Relaxed structures from a DFT study of interstitial Mg at the threading screw (c-type) dislocation in GaN (P63mc)

They can include metastable forms and reference structures, such as a clean host or a free molecule. Learned potentials proposed many of the starting structures, and made any amorphous part.

The defect in the dipole's cell (Ga336MgN336, charge +2), relaxed in r2SCAN:
673
Lattice="17.5781 -19.2567 2.5678 20.6375 19.2567 -2.5087 0 0 10.3674" pbc="T T T"
N 16.965 10.537 -1.35
N 15.377 13.306 -1.41
N 23.313 10.563 -1.304
N 24.895 13.328 -1.293
N 20.138 10.554 -1.249
N 18.544 13.317 -1.199
N 21.721 13.325 -1.165
N 20.115 16.086 -0.952
N 23.292 16.093 -0.993
Ga 13.749 8.695 -0.93
Ga 26.516 8.735 -0.88
Ga 15.344 11.451 -0.816
Ga 15.341 5.949 -0.667
Ga 24.911 5.994 -0.667
Ga 16.938 8.703 -0.693
Ga 23.323 8.732 -0.665
Ga 24.922 11.48 -0.731
Ga 20.13 8.719 -0.602
Ga 18.533 11.459 -0.628
Ga 21.728 11.471 -0.601
Ga 16.932 14.207 -0.586
Ga 18.534 5.966 -0.514
Ga 21.722 5.982 -0.511
Ga 20.128 14.211 -0.466
Ga 23.321 14.222 -0.512
N 4.256 3.24 -0.252
Ga 16.945 3.215 -0.332
Ga 20.131 3.229 -0.28
Ga 23.311 3.249 -0.342
Ga 18.523 16.951 -0.245
Ga 21.709 16.962 -0.226
Ga 12.193 0.463 0.014
Ga 15.375 0.469 -0.013
Ga 18.55 0.473 0.001
Ga 21.707 0.485 0.013
Ga 24.824 0.514 -0.01
N 32.948 3.349 0.048
N 7.499 3.228 0.053
N 9.262 0.388 0.23
Ga 2.649 2.285 0.234
Ga 5.836 2.284 0.35
Ga 23.358 -2.275 0.375
Ga 34.513 2.259 0.426
N 28.233 -3.174 0.465
Ga 13.819 -2.28 0.478
Mg 30.093 0.982 0.526
N 9.056 5.948 0.493
N 31.25 5.952 0.526
Ga 26.528 -2.288 0.611
N 29.69 3.138 0.665
N 10.622 8.702 0.683
Ga 24.962 -5.043 0.773
N 8.944 -3.145 0.773
N 10.741 3.212 0.8
N 29.658 8.728 0.752
N 7.428 -5.926 0.92
Ga 12.24 -5.016 0.908
Ga 10.63 -2.239 0.935
Ga 9.054 2.382 0.866
Ga 7.401 5.028 0.866
Ga 33.009 5.209 0.898
N 28.042 5.968 0.942
N 12.223 5.943 0.961
N 13.793 8.697 1.026
Ga 10.65 -7.761 1.148
N 31.367 -3.151 1.117
Ga 31.494 3.065 1.115
Ga 8.989 7.774 1.14
N 26.483 8.732 1.076
N 15.389 11.446 1.137
Ga 28.142 -5.025 1.169
N 24.898 11.497 1.224
N 5.812 -3.165 1.313
N 15.37 5.921 1.289
N 24.892 5.961 1.289
N 16.962 8.69 1.26
N 23.31 8.724 1.288
N 18.552 11.466 1.325
Ga 29.738 -7.799 1.429
Ga 9.061 -4.979 1.363
N 13.797 3.136 1.43
N 26.465 3.193 1.355
Ga 10.585 5.021 1.382
Ga 29.658 5.09 1.358
N 18.547 5.936 1.44
N 21.722 5.952 1.443
N 20.135 8.709 1.351
N 21.724 11.482 1.352
N 16.975 14.227 1.366
N 23.308 14.253 1.442
Ga 7.476 -7.764 1.503
N 34.513 -3.158 1.507
Ga 29.721 -2.238 1.52
Ga 12.165 7.783 1.525
N 20.137 14.238 1.486
N 16.965 3.167 1.624
N 23.312 3.191 1.615
Ga 28.107 7.827 1.563
Ga 13.757 10.532 1.631
Ga 31.324 -5.04 1.656
N 7.161 -0.373 1.658
N 28.177 0.376 1.667
N 20.141 3.183 1.675
Ga 26.52 10.576 1.721
N 18.55 16.997 1.707
N 21.714 17.002 1.728
Ga 5.875 -5.029 1.784
N 4.166 -0.392 1.804
Ga 26.497 5.076 1.845
Ga 15.345 7.781 1.829
Ga 15.367 13.255 1.822
Ga 7.396 -2.252 1.885
N 1.028 -0.41 1.855
N 36.08 -0.408 1.922
N 32.881 -0.331 1.853
N 15.406 0.396 1.942
Ga 13.749 5.026 1.859
Ga 24.92 7.822 1.856
Ga 16.948 10.527 1.88
Ga 23.33 10.565 1.926
Ga 24.928 13.322 1.936
N 29.529 -0.243 2
N 12.245 0.289 1.969
N 18.577 0.421 1.956
N 21.755 0.43 1.969
N 24.947 0.421 1.952
Ga 12.226 2.219 2.046
Ga 27.954 2.261 1.991
Ga 18.539 7.793 1.99
Ga 21.73 7.81 2
Ga 20.137 10.548 1.981
Ga 18.544 13.284 2.029
Ga 32.9 -2.285 2.132
Ga 16.943 5.042 2.09
Ga 23.317 5.069 2.091
Ga 21.734 13.303 2.064
Ga 4.251 -2.28 2.186
N 2.629 2.349 2.19
Ga 20.132 5.055 2.16
Ga 23.326 16.056 2.234
N 15.424 -16.023 2.336
N 18.624 -16.021 2.258
N 17.01 -2.335 2.273
N 20.2 -2.324 2.256
N 23.399 -2.325 2.334
Ga 8.804 0.343 2.304
Ga 15.372 2.288 2.311
Ga 24.881 2.316 2.3
N 5.811 2.378 2.299
Ga 20.133 16.038 2.276
N 13.831 -2.361 2.429
Ga 18.548 2.302 2.393
Ga 21.723 2.311 2.397
N 34.463 2.355 2.392
N 17.029 -13.279 2.514
N 20.225 -13.283 2.511
N 18.613 -5.066 2.48
N 21.808 -5.066 2.526
N 18.622 -10.542 2.608
N 17.022 -7.799 2.63
N 20.217 -7.805 2.612
N 15.417 -5.077 2.583
N 26.623 -2.356 2.582
Ga 2.611 0.46 2.591
Ga 5.721 0.473 2.581
N 23.433 -13.291 2.686
N 13.88 -13.208 2.664
N 15.435 -10.518 2.69
N 21.822 -10.548 2.679
N 23.413 -7.808 2.746
N 25.001 -5.064 2.726
Ga 13.838 -0.458 2.748
Ga 16.992 -0.452 2.695
Ga 20.159 -0.446 2.699
Ga 23.327 -0.442 2.727
Ga 34.535 0.444 2.705
Ga 37.678 0.45 2.676
Ga 17.046 -16.979 2.815
N 13.815 -7.81 2.801
Ga 26.481 -0.472 2.765
Ga 31.592 0.659 2.846
N 8.969 2.269 2.822
N 7.427 5.058 2.819
N 25.02 -10.555 2.907
N 12.209 -10.533 2.929
N 12.229 -5.09 2.86
N 10.674 -2.423 2.894
N 31.299 2.534 2.881
N 32.888 5.115 2.851
N 26.602 -7.805 3.023
Ga 18.605 -3.198 2.973
Ga 21.783 -3.197 3.008
Ga 4.215 3.211 2.975
Ga 15.469 -14.214 3.149
Ga 18.633 -14.219 3.067
Ga 21.806 -14.222 3.146
N 10.608 -7.77 3.105
N 28.198 -5.066 3.125
Ga 15.437 -3.205 3.064
Ga 10.714 -0.535 3.102
N 9.034 7.764 3.097
Ga 17.038 -11.457 3.246
Ga 20.213 -11.465 3.24
Ga 20.203 -5.952 3.177
Ga 17.028 -5.949 3.203
Ga 24.969 -3.194 3.178
Ga 15.447 -8.689 3.348
Ga 18.62 -8.705 3.256
Ga 21.797 -8.712 3.318
Ga 23.379 -5.956 3.302
N 9.008 -4.991 3.324
Ga 7.384 3.178 3.266
N 10.63 4.969 3.343
N 29.634 5.048 3.306
Ga 23.39 -11.472 3.396
Ga 13.874 -11.396 3.409
N 29.786 -7.799 3.385
Ga 13.852 -5.963 3.385
Ga 12.298 -3.236 3.362
Ga 33.03 3.283 3.399
Ga 24.974 -8.72 3.528
N 7.433 -7.755 3.461
N 29.914 -2.449 3.461
N 12.207 7.75 3.482
N 28.069 7.801 3.517
Ga 12.243 -8.685 3.581
Ga 26.551 -5.965 3.59
N 31.411 -5.075 3.606
N 13.793 10.525 3.586
Ga 10.657 -11.435 3.711
Ga 10.654 -5.925 3.729
N 5.843 -4.981 3.742
Ga 28.184 -3.247 3.687
Ga 8.984 5.921 3.718
Ga 31.301 5.973 3.743
N 26.488 10.567 3.676
N 7.427 -2.172 3.844
N 13.797 4.984 3.816
N 26.461 5.045 3.797
N 15.378 7.762 3.784
N 24.896 7.805 3.81
N 16.967 10.534 3.833
N 15.381 13.297 3.773
Ga 9.064 -8.682 3.912
Ga 28.151 -8.721 3.855
N 27.959 2.27 3.883
N 18.553 7.78 3.943
Ga 10.574 8.691 3.911
N 20.14 10.551 3.934
N 23.313 10.563 3.88
N 24.895 13.329 3.891
Ga 29.75 -5.976 4.013
Ga 9.078 -3.161 3.978
N 12.242 2.174 3.991
Ga 10.566 3.135 3.993
Ga 29.602 3.263 3.991
N 16.966 5.012 4.044
N 23.302 5.04 4.043
N 21.725 7.795 3.953
Ga 29.702 8.735 3.983
N 18.55 13.308 3.982
N 21.722 13.324 4.018
Ga 7.477 -5.924 4.148
N 32.991 -2.255 4.076
N 4.254 -2.233 4.141
Ga 29.741 -0.65 4.057
N 20.137 5.028 4.113
N 24.862 2.284 4.246
Ga 12.155 5.928 4.189
Ga 28.089 5.997 4.193
N 20.118 16.083 4.232
N 23.293 16.093 4.191
N 15.38 2.246 4.264
N 18.552 2.265 4.346
N 21.718 2.276 4.349
Ga 13.75 8.693 4.254
Ga 26.513 8.741 4.307
Ga 31.393 -3.301 4.363
Ga 15.346 11.445 4.368
Ga 5.897 -3.174 4.538
N 2.648 0.501 4.543
N 5.849 0.535 4.513
Ga 15.341 5.948 4.517
Ga 24.904 5.998 4.521
Ga 16.939 8.701 4.491
Ga 23.321 8.733 4.52
Ga 24.921 11.482 4.453
N 16.969 -0.49 4.649
N 37.68 0.493 4.629
Ga 26.465 3.269 4.615
Ga 20.13 8.718 4.582
Ga 18.536 11.454 4.555
Ga 21.728 11.471 4.583
Ga 16.94 14.194 4.595
Ga 34.531 -3.239 4.727
N 13.771 -0.509 4.703
N 20.145 -0.483 4.652
N 23.294 -0.483 4.677
N 26.373 -0.492 4.709
N 31.336 0.419 4.705
N 34.51 0.489 4.656
Ga 13.739 3.199 4.653
Ga 18.533 5.965 4.67
Ga 21.72 5.983 4.674
Ga 20.129 14.209 4.717
Ga 23.321 14.222 4.672
N 17.022 -16.918 4.772
N 18.592 -3.225 4.928
Ga 7.507 -0.403 4.897
Ga 27.988 0.473 4.923
N 4.255 3.239 4.931
Ga 16.944 3.214 4.852
Ga 20.127 3.228 4.906
Ga 23.299 3.249 4.85
Ga 18.523 16.946 4.939
N 18.615 -14.175 5.021
N 15.387 -3.23 5.019
N 21.792 -3.227 4.963
Ga 4.264 -0.451 5.038
Ga 21.709 16.962 4.958
N 15.421 -14.173 5.104
N 21.808 -14.168 5.098
N 20.206 -5.965 5.131
N 24.992 -3.235 5.134
Ga 1.069 -0.465 5.085
Ga 32.938 -0.535 5.099
N 10.461 -0.407 5.082
N 17.014 -11.436 5.199
N 20.213 -11.439 5.192
N 18.611 -8.7 5.209
N 17.003 -5.96 5.156
Ga 36.107 -0.484 5.156
Ga 12.193 0.463 5.198
Ga 15.375 0.469 5.17
Ga 18.552 0.472 5.185
Ga 21.714 0.483 5.196
Ga 24.846 0.51 5.176
N 7.499 3.227 5.236
N 23.413 -11.453 5.35
N 15.41 -8.69 5.301
N 21.812 -8.708 5.271
N 13.793 -5.957 5.341
N 23.408 -5.973 5.257
N 12.162 -3.204 5.325
N 32.869 3.239 5.307
N 13.821 -11.415 5.361
N 9.262 0.387 5.414
Ga 2.647 2.285 5.418
Ga 18.626 -16.048 5.488
N 12.2 -8.694 5.536
N 25.012 -8.725 5.483
N 26.608 -5.971 5.547
Ga 16.998 -2.281 5.503
Ga 20.181 -2.279 5.484
Ga 5.835 2.284 5.534
Ga 15.464 -16.05 5.559
N 28.228 -3.2 5.635
Ga 23.36 -2.274 5.56
Ga 34.517 2.248 5.633
Ga 17.04 -13.29 5.746
Ga 20.21 -13.294 5.742
N 10.615 -11.454 5.663
N 10.588 -5.932 5.688
Ga 18.607 -5.031 5.711
Ga 13.819 -2.279 5.662
N 9.055 5.945 5.676
N 31.244 5.967 5.695
Ga 18.621 -10.537 5.839
N 28.199 -8.732 5.812
Ga 20.206 -7.787 5.843
Ga 15.423 -5.031 5.813
Ga 21.788 -5.035 5.756
Ga 26.536 -2.288 5.779
Ga 13.888 -13.251 5.925
Ga 23.385 -13.305 5.913
Ga 15.449 -10.52 5.929
Ga 21.799 -10.546 5.909
N 9.021 -8.697 5.867
Ga 17.027 -7.778 5.863
Ga 31.296 2.283 5.909
N 29.61 3.211 5.915
N 10.621 8.696 5.866
N 29.661 8.729 5.938
Ga 13.837 -7.777 6.032
Ga 23.386 -7.798 5.976
N 29.792 -5.96 5.969
Ga 24.963 -5.043 5.956
N 8.944 -3.144 5.957
Ga 9.054 2.382 6.05
N 10.741 3.211 5.983
Ga 7.399 5.027 6.05
Ga 24.981 -10.563 6.135
N 7.429 -5.924 6.104
Ga 12.241 -5.015 6.093
Ga 10.63 -2.239 6.118
Ga 32.905 5.065 6.094
N 12.223 5.941 6.145
N 28.071 5.962 6.145
Ga 12.25 -10.523 6.158
N 13.793 8.692 6.209
Ga 10.65 -7.758 6.333
Ga 26.562 -7.803 6.25
Ga 28.136 -5.042 6.349
N 31.385 -3.172 6.293
Ga 8.988 7.77 6.323
N 26.487 8.73 6.262
N 15.391 11.436 6.321
N 16.964 8.686 6.444
N 24.9 11.495 6.408
Ga 9.061 -4.978 6.547
N 5.812 -3.164 6.497
Ga 29.721 5.048 6.544
N 15.371 5.919 6.473
N 24.903 5.954 6.474
N 20.138 8.705 6.535
N 23.314 8.72 6.473
N 18.556 11.458 6.508
N 21.726 11.48 6.536
N 16.984 14.205 6.548
Ga 29.739 -7.803 6.613
Ga 29.701 -2.285 6.649
N 13.797 3.135 6.614
N 26.493 3.168 6.561
Ga 10.585 5.02 6.566
N 18.549 5.934 6.624
N 21.727 5.948 6.628
N 23.309 14.252 6.626
Ga 7.475 -7.762 6.688
N 34.529 -3.182 6.681
Ga 12.164 7.78 6.709
Ga 28.114 7.817 6.746
N 20.138 14.236 6.671
Ga 31.327 -5.049 6.844
N 7.161 -0.372 6.842
N 16.966 3.166 6.808
N 23.324 3.185 6.805
Ga 13.757 10.526 6.815
N 28.207 0.349 6.879
N 20.145 3.181 6.86
Ga 26.522 10.573 6.905
N 18.545 16.991 6.893
N 21.713 17.001 6.912
Ga 5.875 -5.028 6.968
N 1.028 -0.411 7.04
N 4.166 -0.392 6.988
N 32.916 -0.404 7.037
Ga 13.75 5.024 7.043
Ga 26.52 5.061 7.02
Ga 15.346 7.778 7.013
Ga 24.926 7.816 7.039
Ga 15.37 13.245 7.004
Ga 7.396 -2.251 7.069
N 36.076 -0.413 7.114
N 15.406 0.395 7.126
N 18.576 0.42 7.139
N 24.936 0.415 7.132
Ga 28.118 2.283 7.055
Ga 16.951 10.522 7.064
Ga 23.332 10.563 7.11
Ga 24.929 13.321 7.119
N 29.498 -0.332 7.175
N 12.245 0.288 7.153
N 21.754 0.427 7.152
Ga 12.226 2.218 7.23
Ga 18.541 7.79 7.174
Ga 21.733 7.807 7.184
Ga 20.141 10.544 7.165
Ga 18.55 13.274 7.214
Ga 21.735 13.301 7.248
Ga 32.917 -2.33 7.319
Ga 16.944 5.041 7.274
Ga 20.136 5.053 7.344
Ga 23.326 5.064 7.274
N 18.622 -16.021 7.442
Ga 4.251 -2.28 7.37
N 20.198 -2.325 7.44
N 2.628 2.349 7.373
Ga 23.325 16.056 7.418
N 15.415 -16.024 7.516
N 17.009 -2.336 7.457
N 23.395 -2.327 7.519
Ga 8.804 0.343 7.488
Ga 15.373 2.288 7.495
Ga 24.914 2.312 7.478
N 5.811 2.379 7.482
Ga 20.133 16.037 7.459
N 13.831 -2.361 7.613
Ga 18.55 2.301 7.576
Ga 21.731 2.309 7.58
N 34.473 2.334 7.585
N 17.014 -13.284 7.699
N 20.22 -13.284 7.695
N 18.61 -5.069 7.664
N 21.804 -5.068 7.709
N 18.615 -10.546 7.792
N 17.015 -7.806 7.815
N 20.213 -7.808 7.796
N 15.416 -5.078 7.766
N 26.615 -2.379 7.753
Ga 31.363 0.445 7.801
Ga 2.61 0.46 7.774
Ga 5.72 0.474 7.765
N 13.815 -13.272 7.872
N 23.43 -13.294 7.869
N 21.818 -10.55 7.863
N 15.417 -10.54 7.879
N 23.409 -7.812 7.93
N 24.994 -5.071 7.91
Ga 13.838 -0.458 7.931
Ga 16.992 -0.452 7.879
Ga 26.49 -0.48 7.881
Ga 20.159 -0.447 7.882
Ga 23.327 -0.443 7.911
Ga 34.501 0.425 7.891
Ga 37.671 0.449 7.858
N 31.279 2.358 7.91
Ga 17.043 -16.976 8
N 13.814 -7.812 7.984
N 12.229 -5.09 8.044
N 8.968 2.269 8.006
N 7.427 5.058 8.003
N 32.87 5.085 8.041
N 25.016 -10.563 8.09
N 12.206 -10.533 8.112
N 10.674 -2.423 8.078
N 26.593 -7.824 8.205
Ga 15.436 -3.207 8.248
Ga 18.604 -3.201 8.157
Ga 21.78 -3.199 8.192
Ga 4.214 3.212 8.159
Ga 15.446 -14.219 8.336
Ga 18.625 -14.219 8.251
Ga 21.803 -14.223 8.329
N 10.61 -7.77 8.29
N 28.172 -5.12 8.305
Ga 10.714 -0.535 8.286
N 9.034 7.764 8.281
Ga 17.03 -11.462 8.43
Ga 20.209 -11.466 8.424
Ga 18.617 -8.709 8.441
Ga 17.025 -5.954 8.387
Ga 20.2 -5.955 8.361
Ga 24.962 -3.197 8.36
Ga 7.384 3.178 8.45
Ga 32.914 3.201 8.438
Ga 15.438 -8.703 8.532
Ga 21.794 -8.714 8.501
Ga 23.373 -5.959 8.485
N 9.008 -4.991 8.508
Ga 12.298 -3.237 8.546
N 10.63 4.969 8.527
N 29.659 5.028 8.505
Ga 23.386 -11.476 8.58
Ga 13.847 -11.439 8.59
N 7.434 -7.755 8.645
N 29.784 -7.812 8.569
Ga 13.852 -5.966 8.569
N 29.857 -2.612 8.575
Ga 24.966 -8.73 8.712
N 12.207 7.751 8.666
N 28.074 7.794 8.702
Ga 12.243 -8.69 8.765
Ga 26.53 -5.991 8.777
N 31.412 -5.101 8.794
N 13.792 10.529 8.771
Ga 10.659 -11.448 8.89
Ga 10.654 -5.926 8.913
N 5.844 -4.981 8.925
Ga 28.128 -3.313 8.864
Ga 8.984 5.922 8.902
Ga 31.312 5.959 8.918
N 26.489 10.563 8.86
Ga 28.148 -8.728 9.038
N 7.427 -2.172 9.028
N 28.008 2.266 9.025
Ga 29.729 3.195 9.047
N 13.797 4.985 9
N 26.466 5.04 8.973
N 15.378 7.764 8.968
N 24.898 7.802 8.993
Ga 9.065 -8.684 9.095
Ga 29.596 -0.85 9.117
N 18.553 7.781 9.127
N 21.725 7.796 9.137
Ga 10.574 8.693 9.095
Ga 29.745 -5.99 9.194
Ga 9.078 -3.161 9.162
N 12.242 2.175 9.175
Ga 10.566 3.136 9.176
N 16.966 5.013 9.228
N 23.306 5.04 9.226
Ga 29.705 8.73 9.161
Ga 7.478 -5.925 9.332
N 33.002 -2.328 9.259
N 4.254 -2.233 9.325
N 20.138 5.029 9.297
Ga 28.103 5.978 9.348
N 15.38 2.247 9.448
N 24.881 2.283 9.429
Ga 12.155 5.929 9.373
Ga 31.373 -3.32 9.544
N 18.554 2.266 9.53
N 21.723 2.277 9.533
N 31.251 0.049 9.643
Ga 5.897 -3.174 9.722
N 2.644 0.5 9.727
N 5.848 0.535 9.697
N 16.967 -0.49 9.832
N 20.141 -0.483 9.835
N 34.473 0.48 9.848
N 37.669 0.49 9.813
Ga 13.739 3.199 9.837
Ga 26.507 3.261 9.759
Ga 34.537 -3.265 9.914
N 13.771 -0.509 9.887
N 23.281 -0.484 9.863
N 26.307 -0.532 9.856
N 17.02 -16.918 9.956
Ga 27.859 0.452 9.995
N 18.591 -3.226 10.111
N 21.79 -3.228 10.147
Ga 7.507 -0.403 10.081
N 18.615 -14.175 10.204
N 15.386 -3.23 10.203
Ga 32.899 -0.569 10.22
Ga 4.262 -0.451 10.222
N 15.422 -14.181 10.289
N 21.808 -14.168 10.282
N 17.002 -5.962 10.339
N 20.205 -5.966 10.315
N 24.991 -3.239 10.32
Ga 1.063 -0.466 10.267
Ga 36.091 -0.485 10.331
N 10.461 -0.407 10.266
N 17.013 -11.438 10.383
N 20.212 -11.439 10.376
N 18.61 -8.701 10.393
N 23.407 -5.975 10.441
N 23.413 -11.452 10.534
N 13.816 -11.426 10.541
N 15.408 -8.694 10.484
N 21.812 -8.709 10.455
N 13.793 -5.959 10.525
N 12.162 -3.205 10.509
Ga 15.454 -16.056 10.746
Ga 18.623 -16.049 10.67
N 12.2 -8.697 10.721
N 25.013 -8.724 10.668
N 26.61 -5.966 10.736
Ga 16.998 -2.281 10.687
Ga 20.18 -2.28 10.668
Ga 17.038 -13.293 10.927
Ga 20.209 -13.294 10.925
N 10.616 -11.463 10.85
N 10.588 -5.933 10.872
Ga 18.607 -5.031 10.894
Ga 21.788 -5.036 10.94
Ga 18.62 -10.538 11.023
N 28.198 -8.73 10.996
Ga 17.025 -7.78 11.045
Ga 20.206 -7.788 11.027
Ga 15.423 -5.032 10.997
Ga 13.872 -13.275 11.075
Ga 23.385 -13.305 11.097
Ga 15.443 -10.526 11.105
Ga 21.799 -10.546 11.093
N 9.021 -8.7 11.051
Ga 13.837 -7.779 11.215
Ga 23.386 -7.798 11.16
N 29.789 -5.954 11.152
Ga 24.981 -10.562 11.32
Ga 12.25 -10.529 11.337
Ga 26.564 -7.799 11.436
